Relaxed structures: NiAu2Zn

One point defect at a time was put into NiAu2Zn: Au-on-Ni antisite; Au vacancy; N interstitial. The perfect cell has 32 atoms. Its lattice was held, and the atoms relaxed.

A neutral Au-on-Ni antisite in NiAu2Zn (P4/mmm), 32-atom cell, relaxed in r2SCAN:
{"group": "I4/mmm", "cell": {"a": 7.919, "c": 14.962}, "sites": [["Au", "2a", 0, 0, 0], ["Au", "16n", 0, 0.2489, 0.3754], ["Au", "16n", 0, 0.2548, 0.1296], ["Ni", "2b", 0, 0, 0.5], ["Ni", "4c", 0, 0.5, 0], ["Ni", "4d", 0, 0.5, 0.25], ["Ni", "4e", 0, 0, 0.2509], ["Zn", "8f", 0.25, 0.25, 0.25], ["Zn", "8h", 0.2454, 0.2454, 0.5]]}

A neutral Au-on-Ni antisite in NiAu2Zn (P4/mmm), 32-atom cell, relaxed in PBEsol:
{"group": "I4/mmm", "cell": {"a": 7.839, "c": 14.973}, "sites": [["Au", "2a", 0, 0, 0], ["Au", "16n", 0, 0.249, 0.3752], ["Au", "16n", 0, 0.2545, 0.1292], ["Ni", "2b", 0, 0, 0.5], ["Ni", "4c", 0, 0.5, 0], ["Ni", "4d", 0, 0.5, 0.25], ["Ni", "4e", 0, 0, 0.2507], ["Zn", "8f", 0.25, 0.25, 0.25], ["Zn", "8h", 0.2454, 0.2454, 0.5]]}

A neutral Au vacancy in NiAu2Zn (P4/mmm), 32-atom cell, relaxed in r2SCAN:
{"group": "Immm", "cell": {"a": 7.919, "b": 7.919, "c": 14.962}, "sites": [["Au", "2b", 0, 0.5, 0.5], ["Au", "2c", 0, 0, 0.5], ["Au", "2d", 0, 0.5, 0], ["Au", "4i", 0, 0, 0.2488], ["Au", "4j", 0, 0.5, 0.239], ["Au", "8k", 0.25, 0.25, 0.25], ["Au", "8n", 0.2417, 0.2401, 0], ["Ni", "8m", 0.2435, 0, 0.3773], ["Ni", "8m", 0.244, 0.5, 0.3734], ["Zn", "8l", 0, 0.2283, 0.1192], ["Zn", "8l", 0, 0.2517, 0.3749]]}

A neutral Au vacancy in NiAu2Zn (P4/mmm), 32-atom cell, relaxed in PBEsol:
{"group": "Immm", "cell": {"a": 7.839, "b": 7.839, "c": 14.973}, "sites": [["Au", "2b", 0, 0.5, 0.5], ["Au", "2c", 0, 0, 0.5], ["Au", "2d", 0, 0.5, 0], ["Au", "4i", 0, 0, 0.2497], ["Au", "4j", 0, 0.5, 0.2409], ["Au", "8k", 0.25, 0.25, 0.25], ["Au", "8n", 0.2422, 0.2404, 0], ["Ni", "8m", 0.2446, 0.5, 0.3735], ["Ni", "8m", 0.2454, 0, 0.3774], ["Zn", "8l", 0, 0.2303, 0.1198], ["Zn", "8l", 0, 0.2513, 0.3752]]}

A neutral N interstitial in NiAu2Zn (P4/mmm), 32-atom cell, relaxed in r2SCAN:
{"group": "Immm", "cell": {"a": 7.919, "b": 7.919, "c": 14.962}, "sites": [["Au", "4i", 0, 0, 0.1172], ["Au", "4i", 0, 0, 0.396], ["Au", "4j", 0, 0.5, 0.1585], ["Au", "4j", 0, 0.5, 0.362], ["Au", "16o", 0.25, 0.2516, 0.1258], ["N", "2d", 0, 0.5, 0], ["Ni", "4e", 0.2416, 0.5, 0.5], ["Ni", "4f", 0.2278, 0.5, 0], ["Ni", "8m", 0.2276, 0, 0.248], ["Zn", "4g", 0, 0.2415, 0], ["Zn", "4h", 0, 0.2809, 0.5], ["Zn", "8l", 0, 0.221, 0.254]]}

A neutral N interstitial in NiAu2Zn (P4/mmm), 32-atom cell, relaxed in PBEsol:
{"group": "Immm", "cell": {"a": 7.839, "b": 7.839, "c": 14.973}, "sites": [["Au", "4i", 0, 0, 0.1188], ["Au", "4i", 0, 0, 0.3936], ["Au", "4j", 0, 0.5, 0.1551], ["Au", "4j", 0, 0.5, 0.3631], ["Au", "16o", 0.2498, 0.2513, 0.1256], ["N", "2d", 0, 0.5, 0], ["Ni", "4e", 0.2424, 0.5, 0.5], ["Ni", "4f", 0.2298, 0.5, 0], ["Ni", "8m", 0.2301, 0, 0.2482], ["Zn", "4g", 0, 0.239, 0], ["Zn", "4h", 0, 0.2772, 0.5], ["Zn", "8l", 0, 0.2243, 0.2538]]}
